Relaxed crystal structures

Cu2PdTe6 (P-31m), relaxed in r2SCAN+rVV10:
{"group": "P-31m", "cell": {"a": 6.927, "c": 5.125}, "sites": [["Cu", "2c", "1/3", "2/3", 0], ["Pd", "1a", 0, 0, 0], ["Te", "6k", 0.3338, 0, 0.2709]]}

Cu2PdTe6 (P21/c), relaxed in r2SCAN+rVV10:
{"group": "P2_1/n", "cell": {"a": 5.809, "b": 6.789, "c": 12.79, "beta": 94.02}, "sites": [["Pd", "2a", 0, 0, 0], ["Cu", "4e", 0.0726, 0.169, 0.4955], ["Te", "4e", 0.1425, 0.374, -0.0565], ["Te", "4e", 0.1672, 0.3974, 0.3456], ["Te", "4e", 0.2267, 0.3698, 0.6519]]}
